Relaxed point defects in ScTaGe (I4/mmm)

Each is one defect in a periodic cell, named by the atoms that it adds and removes. Nearby atoms may have rearranged, and its site needn't be the most stable one. Unless it was free, the lattice is the bulk crystal's, which may come from another functional.

One Sc vacancy (Ge32Sc31Ta32, net moment 2.9 μB), relaxed in r2SCAN:
95
Lattice="-7.8049 -7.8049 0 -15.6098 0 0 -15.6098 -15.6098 -14.8976" pbc="T T T"
Ta -35.123 -21.46 -14.894
Ta -31.22 -21.461 -14.892
Ta -27.316 -21.46 -14.894
Ta -33.174 -19.511 -14.894
Ta -29.265 -19.511 -14.894
Ta -25.369 -19.513 -14.894
Ta -21.46 -19.513 -14.894
Ta -27.318 -17.564 -14.894
Ta -23.415 -17.564 -14.892
Ta -19.511 -17.564 -14.894
Ta -25.369 -15.61 -14.892
Ta -21.461 -15.61 -14.892
Ge -31.22 -19.503 -12.895
Ge -27.317 -19.512 -12.891
Ge -23.415 -19.521 -12.895
Ge -19.512 -19.512 -12.891
Ge -27.326 -15.61 -12.895
Ge -23.415 -15.61 -12.9
Ge -19.503 -15.61 -12.895
Ge -15.61 -15.61 -12.933
Sc -25.36 -17.555 -12.298
Sc -21.469 -17.555 -12.298
Sc -29.284 -17.545 -12.296
Sc -17.545 -17.545 -12.296
Sc -25.36 -13.664 -12.298
Sc -21.469 -13.664 -12.298
Sc -17.545 -13.674 -12.296
Sc -13.674 -13.674 -12.296
Sc -27.304 -15.61 -10.029
Sc -23.415 -15.61 -10.043
Sc -19.525 -15.61 -10.029
Sc -23.415 -11.72 -10.029
Sc -19.512 -11.707 -10.023
Sc -15.61 -11.694 -10.029
Sc -11.707 -11.707 -10.023
Ge -29.268 -17.561 -9.449
Ge -25.368 -17.563 -9.439
Ge -21.462 -17.563 -9.439
Ge -17.561 -17.561 -9.449
Ge -25.368 -13.657 -9.439
Ge -21.462 -13.657 -9.439
Ge -17.561 -13.659 -9.449
Ge -13.659 -13.659 -9.449
Ta -29.271 -15.61 -7.492
Ta -17.558 -15.61 -7.492
Ta -15.61 -13.662 -7.492
Ta -23.415 -9.753 -7.492
Ta -27.32 -13.662 -7.446
Ta -23.415 -13.662 -7.447
Ta -19.509 -13.662 -7.446
Ta -25.362 -11.705 -7.446
Ta -21.467 -11.705 -7.446
Ta -17.558 -11.71 -7.446
Ta -13.662 -11.71 -7.446
Ta -19.515 -9.753 -7.446
Ta -15.61 -9.753 -7.447
Ta -11.705 -9.753 -7.446
Ta -17.558 -7.805 -7.447
Ta -13.662 -7.805 -7.447
Ge -17.563 -9.758 -5.45
Ge -13.657 -9.758 -5.45
Ge -21.475 -9.744 -5.475
Ge -9.744 -9.744 -5.475
Ge -17.563 -5.852 -5.45
Ge -13.657 -5.852 -5.45
Ge -9.744 -5.865 -5.475
Ge -5.865 -5.865 -5.475
Sc -7.805 -7.805 -4.867
Sc -23.415 -11.713 -4.843
Sc -19.512 -11.707 -4.85
Sc -15.61 -11.702 -4.843
Sc -11.707 -11.707 -4.85
Sc -19.507 -7.805 -4.843
Sc -15.61 -7.805 -4.845
Sc -11.713 -7.805 -4.843
Sc -21.461 -9.759 -2.607
Sc -17.561 -9.756 -2.597
Sc -13.658 -9.756 -2.597
Sc -9.759 -9.759 -2.607
Sc -17.561 -5.853 -2.597
Sc -13.658 -5.853 -2.597
Sc -9.759 -5.851 -2.607
Sc -5.851 -5.851 -2.607
Ge -19.512 -7.805 -1.99
Ge -15.61 -7.805 -1.987
Ge -11.708 -7.805 -1.99
Ge -7.805 -7.805 -2.001
Ge -15.61 -3.903 -1.99
Ge -11.707 -3.902 -1.994
Ge -7.805 -3.902 -1.99
Ge -3.902 -3.902 -1.994
Ta -21.462 -7.805 -0.006
Ta -9.758 -7.805 -0.006
Ta -7.805 -5.852 -0.006
Ta -15.61 -1.953 -0.006

One Ta vacancy (Ge32Sc32Ta31), relaxed in r2SCAN:
95
Lattice="-7.8049 -7.8049 0 -15.6098 0 0 -15.6098 -15.6098 -14.8976" pbc="T T T"
Ge -31.22 -19.522 -12.902
Ge -27.296 -19.519 -12.916
Ge -23.415 -19.464 -12.901
Ge -19.533 -19.519 -12.916
Ge -31.22 -15.658 -12.901
Ge -27.338 -15.603 -12.916
Ge -23.415 -15.6 -12.902
Ge -19.491 -15.603 -12.916
Sc -33.175 -17.574 -12.308
Sc -29.264 -17.574 -12.308
Sc -25.37 -17.548 -12.308
Sc -21.459 -17.548 -12.308
Sc -25.372 -13.659 -12.303
Sc -21.458 -13.659 -12.303
Sc -17.508 -13.659 -12.34
Sc -13.712 -13.659 -12.34
Sc -27.315 -15.618 -10.051
Sc -19.515 -15.618 -10.051
Sc -15.61 -15.604 -10.061
Sc -19.515 -11.699 -10.051
Sc -15.61 -11.714 -10.061
Sc -11.705 -11.699 -10.051
Sc -23.415 -15.608 -10.045
Sc -23.415 -11.709 -10.045
Ge -29.262 -13.659 -9.454
Ge -17.567 -13.659 -9.454
Ge -29.27 -17.557 -9.444
Ge -25.364 -17.565 -9.444
Ge -21.465 -17.565 -9.444
Ge -17.559 -17.557 -9.444
Ge -25.369 -13.659 -9.443
Ge -21.46 -13.659 -9.443
Ta -29.265 -15.604 -7.449
Ta -17.564 -15.604 -7.449
Ta -27.316 -13.659 -7.449
Ta -23.415 -13.659 -7.449
Ta -19.513 -13.659 -7.449
Ta -15.61 -13.659 -7.449
Ta -25.364 -11.704 -7.449
Ta -21.466 -11.704 -7.449
Ta -17.564 -11.714 -7.449
Ta -13.655 -11.714 -7.449
Ta -19.512 -9.756 -7.449
Ta -15.61 -9.764 -7.449
Ta -11.707 -9.756 -7.449
Ta -23.415 -9.748 -7.449
Ta -17.559 -7.808 -7.449
Ta -13.661 -7.808 -7.449
Ge -21.465 -9.753 -5.454
Ge -17.559 -9.76 -5.454
Ge -13.66 -9.76 -5.454
Ge -9.755 -9.753 -5.454
Ge -17.564 -5.854 -5.454
Ge -13.656 -5.854 -5.454
Ge -21.457 -5.854 -5.443
Ge -9.763 -5.854 -5.443
Sc -23.415 -11.71 -4.852
Sc -15.61 -7.803 -4.852
Sc -19.515 -11.699 -4.846
Sc -15.61 -11.714 -4.837
Sc -11.705 -11.699 -4.846
Sc -19.51 -7.813 -4.846
Sc -11.71 -7.813 -4.846
Sc -7.805 -7.799 -4.837
Sc -25.37 -9.769 -2.59
Sc -21.459 -9.769 -2.59
Sc -17.565 -9.743 -2.59
Sc -13.654 -9.743 -2.59
Sc -17.567 -5.854 -2.594
Sc -13.653 -5.854 -2.594
Sc -9.703 -5.854 -2.557
Sc -5.907 -5.854 -2.557
Ge -23.415 -7.853 -1.996
Ge -19.534 -7.798 -1.982
Ge -15.61 -7.795 -1.995
Ge -11.686 -7.798 -1.982
Ge -15.61 -3.912 -1.995
Ge -11.686 -3.909 -1.982
Ge -7.805 -3.854 -1.996
Ge -3.924 -3.909 -1.982
Ta -17.56 -7.79 0
Ta -13.66 -7.79 0
Ta -21.532 -7.743 0
Ta -9.688 -7.743 0
Ta -19.545 -5.854 0
Ta -15.61 -5.854 0
Ta -11.675 -5.854 0
Ta -9.688 -3.965 0
Ta -5.922 -3.965 0
Ta -17.56 -3.917 0
Ta -13.66 -3.917 0
Ta -15.61 -1.971 0
Ta -11.707 -1.951 0
Ta -3.902 -1.951 0
Ta -7.805 -1.931 0

One Ge vacancy (Ge31Sc32Ta32, net moment 0.5 μB), relaxed in r2SCAN:
95
Lattice="-7.8049 -7.8049 0 -15.6098 0 0 -15.6098 -15.6098 -14.8976" pbc="T T T"
Ta -31.22 -21.462 -14.895
Ta -23.415 -21.456 -14.889
Ta -31.22 -17.568 -14.889
Ta -23.415 -17.563 -14.895
Ta -29.261 -15.61 -14.889
Ta -25.368 -15.61 -14.895
Ta -21.462 -15.61 -14.895
Ta -17.568 -15.61 -14.889
Ge -31.22 -19.485 -12.896
Ge -27.317 -19.512 -12.913
Ge -23.415 -19.54 -12.896
Ge -19.512 -19.512 -12.913
Ge -27.344 -15.61 -12.896
Ge -23.415 -15.61 -12.897
Ge -19.485 -15.61 -12.896
Sc -29.24 -17.589 -12.307
Sc -25.37 -17.566 -12.298
Sc -21.459 -17.566 -12.298
Sc -17.589 -17.589 -12.307
Sc -25.37 -13.654 -12.298
Sc -21.459 -13.654 -12.298
Sc -17.589 -13.631 -12.307
Sc -13.631 -13.631 -12.307
Sc -27.326 -15.61 -10.055
Sc -19.503 -15.61 -10.055
Sc -23.415 -11.698 -10.055
Sc -19.512 -11.707 -10.053
Sc -15.61 -11.717 -10.055
Sc -11.707 -11.707 -10.053
Sc -23.415 -15.61 -10.048
Sc -15.61 -15.61 -10.032
Ge -29.272 -17.557 -9.445
Ge -25.365 -17.56 -9.444
Ge -21.465 -17.56 -9.444
Ge -17.557 -17.557 -9.445
Ge -25.365 -13.66 -9.444
Ge -21.465 -13.66 -9.444
Ge -17.557 -13.663 -9.445
Ge -13.663 -13.663 -9.445
Ta -27.317 -13.659 -7.451
Ta -19.512 -13.659 -7.451
Ta -25.366 -11.707 -7.451
Ta -21.464 -11.707 -7.451
Ta -17.561 -11.708 -7.451
Ta -13.659 -11.708 -7.451
Ta -19.512 -9.756 -7.451
Ta -11.707 -9.756 -7.451
Ta -23.415 -13.659 -7.45
Ta -15.61 -13.658 -7.448
Ta -23.415 -9.757 -7.448
Ta -15.61 -9.755 -7.45
Ta -21.463 -7.805 -7.448
Ta -17.56 -7.805 -7.45
Ta -13.659 -7.805 -7.45
Ta -9.757 -7.805 -7.448
Ge -21.464 -9.755 -5.455
Ge -17.561 -9.756 -5.457
Ge -13.659 -9.756 -5.457
Ge -9.755 -9.755 -5.455
Ge -17.561 -5.854 -5.457
Ge -13.659 -5.854 -5.457
Ge -9.755 -5.855 -5.455
Ge -5.855 -5.855 -5.455
Sc -19.512 -11.707 -4.853
Sc -11.707 -11.707 -4.853
Sc -23.415 -11.707 -4.849
Sc -15.61 -11.708 -4.849
Sc -19.513 -7.805 -4.849
Sc -15.61 -7.805 -4.843
Sc -11.707 -7.805 -4.849
Sc -7.805 -7.805 -4.838
Sc -21.467 -9.753 -2.592
Sc -17.563 -9.759 -2.597
Sc -13.656 -9.759 -2.597
Sc -9.753 -9.753 -2.592
Sc -17.563 -5.851 -2.597
Sc -13.656 -5.851 -2.597
Sc -9.753 -5.857 -2.592
Sc -5.857 -5.857 -2.592
Ge -19.516 -7.805 -1.989
Ge -15.61 -7.805 -1.984
Ge -11.704 -7.805 -1.989
Ge -7.805 -7.805 -1.957
Ge -15.61 -3.899 -1.989
Ge -11.707 -3.902 -1.997
Ge -7.805 -3.906 -1.989
Ge -3.902 -3.902 -1.997
Ta -19.515 -5.854 -0.004
Ta -11.705 -5.854 -0.004
Ta -17.561 -3.9 -0.004
Ta -13.659 -3.9 -0.004
Ta -9.756 -3.905 -0.004
Ta -5.854 -3.905 -0.004
Ta -11.71 -1.951 -0.004
Ta -3.9 -1.951 -0.004
